Relaxed structures: P-3m1 BaMg2Sb2(0001) on P63/mmc MoSe2(0001)

4 cells of BaMg2Sb2(0001) on 9 of MoSe2(0001), with [1-210] along [11-20]; the film is strained by +4.0% and +4.0% in the plane and −2.5% along its normal. The learned potential PET-MAD placed the film on the substrate, for up to three pairs of terminations. DFT then relaxed up to 6 Å on each side of the interface, with the rest of the substrate held and the rest of the film rigid, and the same atoms of each slab alone.

The interface (12 Ba, 24 Mg, 36 Mo, 24 Sb and 72 Se atoms), relaxed in r2SCAN+rVV10:
168
Lattice="9.9299 0 0 -4.9649 8.5995 0 0 0 60.48" pbc="T T F"
Se 1.66 0.955 6.647
Se 4.97 0.955 6.647
Se 8.28 0.955 6.647
Se 0.005 3.822 6.647
Se 3.315 3.822 6.647
Se 6.625 3.822 6.647
Se -1.65 6.688 6.647
Se 1.66 6.688 6.647
Se 4.97 6.688 6.647
Mo 0.003 1.91 8.302
Mo 3.313 1.91 8.302
Mo 6.623 1.91 8.302
Mo -1.652 4.777 8.302
Mo 1.658 4.777 8.302
Mo 4.968 4.777 8.302
Mo -3.307 7.643 8.302
Mo 0.003 7.643 8.302
Mo 3.313 7.643 8.302
Se 1.657 0.954 9.951
Se 4.967 0.954 9.951
Se 8.277 0.954 9.951
Se 0.002 3.82 9.951
Se 3.312 3.82 9.951
Se 6.622 3.82 9.951
Se -1.653 6.687 9.951
Se 1.657 6.687 9.951
Se 4.967 6.687 9.951
Se 0 1.911 13.236
Se 3.31 1.911 13.236
Se 6.62 1.911 13.236
Se -1.655 4.777 13.236
Se 1.655 4.777 13.236
Se 4.965 4.777 13.236
Se -3.31 7.644 13.236
Se 0 7.644 13.236
Se 3.31 7.644 13.236
Mo 1.655 0.956 14.895
Mo 4.965 0.956 14.895
Mo 8.275 0.956 14.895
Mo 0 3.822 14.895
Mo 3.31 3.822 14.895
Mo 6.62 3.822 14.895
Mo -1.655 6.689 14.895
Mo 1.655 6.689 14.895
Mo 4.965 6.689 14.895
Se 0 1.911 16.554
Se 3.31 1.911 16.554
Se 6.62 1.911 16.554
Se -1.655 4.777 16.554
Se 1.655 4.777 16.554
Se 4.965 4.777 16.554
Se -3.31 7.644 16.554
Se 0 7.644 16.554
Se 3.31 7.644 16.554
Se 1.655 0.956 19.798
Se 4.965 0.956 19.798
Se 8.275 0.956 19.798
Se 0 3.822 19.798
Se 3.31 3.822 19.798
Se 6.62 3.822 19.798
Se -1.655 6.689 19.798
Se 1.655 6.689 19.798
Se 4.965 6.689 19.798
Mo 0 1.911 21.458
Mo 3.31 1.911 21.458
Mo 6.62 1.911 21.458
Mo -1.655 4.777 21.458
Mo 1.655 4.777 21.458
Mo 4.965 4.777 21.458
Mo -3.31 7.644 21.458
Mo 0 7.644 21.458
Mo 3.31 7.644 21.458
Se 1.655 0.956 23.117
Se 4.965 0.956 23.117
Se 8.275 0.956 23.117
Se 0 3.822 23.117
Se 3.31 3.822 23.117
Se 6.62 3.822 23.117
Se -1.655 6.689 23.117
Se 1.655 6.689 23.117
Se 4.965 6.689 23.117
Se -0.004 1.924 26.304
Se -3.303 7.634 26.312
Se 3.295 7.633 26.31
Se 3.326 1.922 26.364
Se 6.596 1.922 26.362
Se -1.669 4.773 26.36
Se 1.661 4.773 26.361
Se 4.96 4.754 26.371
Se -0.004 7.652 26.362
Mo 1.64 0.949 27.956
Mo 4.962 0.947 28.037
Mo 8.281 0.949 27.954
Mo -0.004 3.815 27.997
Mo 3.297 3.823 28.041
Mo 6.624 3.822 28.04
Mo -1.663 6.69 28.004
Mo 1.655 6.691 28.004
Mo 4.961 6.7 27.965
Se -0.005 1.891 29.616
Se -3.33 7.656 29.627
Se 3.321 7.657 29.626
Se 3.27 1.885 29.675
Se 6.653 1.886 29.674
Se -1.639 4.785 29.684
Se 1.629 4.786 29.685
Se 4.962 4.814 29.676
Se -0.004 7.626 29.686
Mg 0.017 5.604 32.447
Mg 2.54 1.338 32.475
Mg 7.417 1.338 32.476
Mg 4.98 5.568 32.471
Sb 0.016 2.751 33.113
Sb -2.455 7.038 33.103
Sb 2.489 7.04 33.107
Sb 4.98 2.748 33.187
Ba 2.489 4.183 35.294
Ba 7.468 4.184 35.293
Ba 0.013 8.469 35.289
Ba 4.979 8.476 35.27
Sb 2.496 1.311 37.407
Sb 7.461 1.311 37.407
Sb 0.014 5.611 37.407
Sb 4.979 5.611 37.407
Mg 0.015 2.745 38.243
Mg 4.98 2.745 38.243
Mg -2.468 7.045 38.243
Mg 2.497 7.045 38.243
Mg 2.497 1.311 40.279
Mg 7.462 1.311 40.279
Mg 0.015 5.611 40.279
Mg 4.98 5.611 40.279
Sb 0.014 2.744 41.116
Sb 4.979 2.744 41.116
Sb -2.469 7.044 41.116
Sb 2.496 7.044 41.116
Ba 2.497 4.178 43.236
Ba 7.462 4.178 43.236
Ba 0.015 8.477 43.236
Ba 4.98 8.477 43.236
Sb 2.496 1.311 45.355
Sb 7.461 1.311 45.355
Sb 0.014 5.611 45.355
Sb 4.979 5.611 45.355
Mg 0.015 2.745 46.191
Mg 4.98 2.745 46.191
Mg -2.468 7.045 46.191
Mg 2.497 7.045 46.191
Mg 2.497 1.311 48.227
Mg 7.462 1.311 48.227
Mg 0.015 5.611 48.227
Mg 4.98 5.611 48.227
Sb 0.014 2.744 49.064
Sb 4.979 2.744 49.064
Sb -2.469 7.044 49.064
Sb 2.496 7.044 49.064
Ba 2.494 4.181 51.165
Ba 7.459 4.181 51.165
Ba 0.012 8.481 51.165
Ba 4.977 8.481 51.165
Sb 2.494 1.31 53.401
Sb 7.459 1.31 53.401
Sb 0.011 5.61 53.401
Sb 4.976 5.61 53.401
Mg 0.009 2.742 53.846
Mg 4.974 2.742 53.846
Mg -2.473 7.042 53.846
Mg 2.491 7.042 53.846

The strained slab of P-3m1 BaMg2Sb2(0001) alone (12 Ba, 24 Mg and 24 Sb atoms), relaxed in r2SCAN+rVV10:
60
Lattice="9.9299 0 0 -4.9649 8.5995 0 0 0 34.56" pbc="T T F"
Mg 2.494 1.304 6.668
Mg 7.459 1.304 6.668
Mg 0.011 5.604 6.668
Mg 4.976 5.604 6.668
Sb 0.014 2.736 7.114
Sb 4.979 2.736 7.114
Sb -2.469 7.036 7.114
Sb 2.496 7.036 7.114
Ba 2.496 4.167 9.35
Ba 7.461 4.167 9.35
Ba 0.014 8.467 9.35
Ba 4.979 8.467 9.35
Sb 2.497 1.299 11.452
Sb 7.462 1.299 11.452
Sb 0.014 5.599 11.452
Sb 4.979 5.599 11.452
Mg 0.015 2.733 12.288
Mg 4.98 2.733 12.288
Mg -2.467 7.033 12.288
Mg 2.498 7.033 12.288
Mg 2.498 1.3 14.325
Mg 7.463 1.3 14.325
Mg 0.015 5.599 14.325
Mg 4.98 5.599 14.325
Sb 0.014 2.732 15.161
Sb 4.979 2.732 15.161
Sb -2.468 7.032 15.161
Sb 2.497 7.032 15.161
Ba 2.498 4.166 17.281
Ba 7.463 4.166 17.281
Ba 0.015 8.466 17.281
Ba 4.98 8.466 17.281
Sb 2.497 1.299 19.4
Sb 7.462 1.299 19.4
Sb 0.014 5.599 19.4
Sb 4.979 5.599 19.4
Mg 0.015 2.733 20.236
Mg 4.98 2.733 20.236
Mg -2.467 7.033 20.236
Mg 2.498 7.033 20.236
Mg 2.498 1.3 22.273
Mg 7.463 1.3 22.273
Mg 0.015 5.599 22.273
Mg 4.98 5.599 22.273
Sb 0.014 2.732 23.109
Sb 4.979 2.732 23.109
Sb -2.468 7.032 23.109
Sb 2.497 7.032 23.109
Ba 2.495 4.169 25.211
Ba 7.46 4.169 25.211
Ba 0.012 8.469 25.211
Ba 4.977 8.469 25.211
Sb 2.494 1.299 27.446
Sb 7.459 1.299 27.446
Sb 0.012 5.598 27.446
Sb 4.977 5.598 27.446
Mg 0.01 2.731 27.891
Mg 4.974 2.731 27.891
Mg -2.473 7.03 27.891
Mg 2.492 7.03 27.891
